Relaxed point defects in TaPd6Ag (P4/mmm)

Each is one defect in a periodic cell, named by the atoms that it adds and removes. Nearby atoms may have rearranged, and its site needn't be the most stable one. Unless it was free, the lattice is the bulk crystal's, which may come from another functional.

One interstitial C atom (Ag8CPd48Ta8), relaxed in r2SCAN with the lattice free:
65
Lattice="-7.9587 0 -7.8329 0 -7.9587 7.8329 -15.9174 15.9174 -15.6658" pbc="T T T"
Ag -21.84 13.892 -19.546
Pd -19.89 9.953 -17.523
Pd -17.901 11.943 -17.523
Pd -21.88 9.943 -15.661
Pd -17.892 9.944 -15.672
Ta -19.886 11.938 -15.658
Pd -17.891 13.933 -15.661
Pd -17.896 7.959 -13.798
Pd -15.906 9.949 -13.798
Pd -19.879 9.952 -13.799
Pd -17.9 11.931 -13.799
Pd -21.805 7.959 -13.72
Pd -15.906 13.858 -13.72
Ag -17.9 5.965 -11.754
Ag -13.913 5.965 -11.754
Ag -17.9 9.952 -11.754
Ag -13.913 9.952 -11.754
Pd -15.906 3.988 -11.749
Pd -19.877 7.959 -11.749
Pd -15.906 7.959 -11.73
Pd -15.906 11.93 -11.749
Pd -15.906 2.004 -9.711
Pd -11.922 1.995 -9.69
Pd -13.912 3.984 -9.69
Pd -9.942 3.975 -9.69
Pd -15.906 5.941 -9.718
Pd -11.932 5.964 -9.69
Pd -13.888 7.959 -9.718
Pd -9.952 7.959 -9.711
Ta -15.906 7.959 -8.044
Ta -15.906 0 -7.831
Pd -13.921 1.986 -7.839
Pd -9.932 1.985 -7.828
Ta -15.906 3.954 -7.839
Ta -11.927 3.979 -7.825
Pd -13.922 5.974 -7.828
Pd -9.933 5.973 -7.839
Ta -11.901 7.959 -7.839
Pd -13.916 0 -5.965
Pd -11.934 1.993 -5.966
Pd -13.913 3.973 -5.966
Pd -9.941 3.986 -5.966
Pd -11.92 5.965 -5.966
Pd -7.948 5.969 -5.965
Pd -10.007 0 -5.887
C -7.948 0 -5.867
Pd -7.948 2.06 -5.887
Ag -9.973 -2.025 -3.881
Pd -11.935 0 -3.916
Pd -7.948 0 -3.859
Ag -9.973 2.025 -3.881
Ag -5.922 2.025 -3.881
Pd -11.927 3.979 -3.916
Pd -7.948 -5.941 -1.885
Pd -5.953 -3.984 -1.857
Pd -7.948 -2.004 -1.879
Pd -3.964 -1.995 -1.857
Pd -5.943 0 -1.879
Pd -2.007 0 -1.885
Ta -7.948 -3.954 -0.006
Pd -5.962 -1.985 -0.007
Ta -3.994 0 -0.006
Pd -5.954 -3.973 1.867
Pd -3.975 -1.993 1.867
Pd -3.968 -3.979 3.917
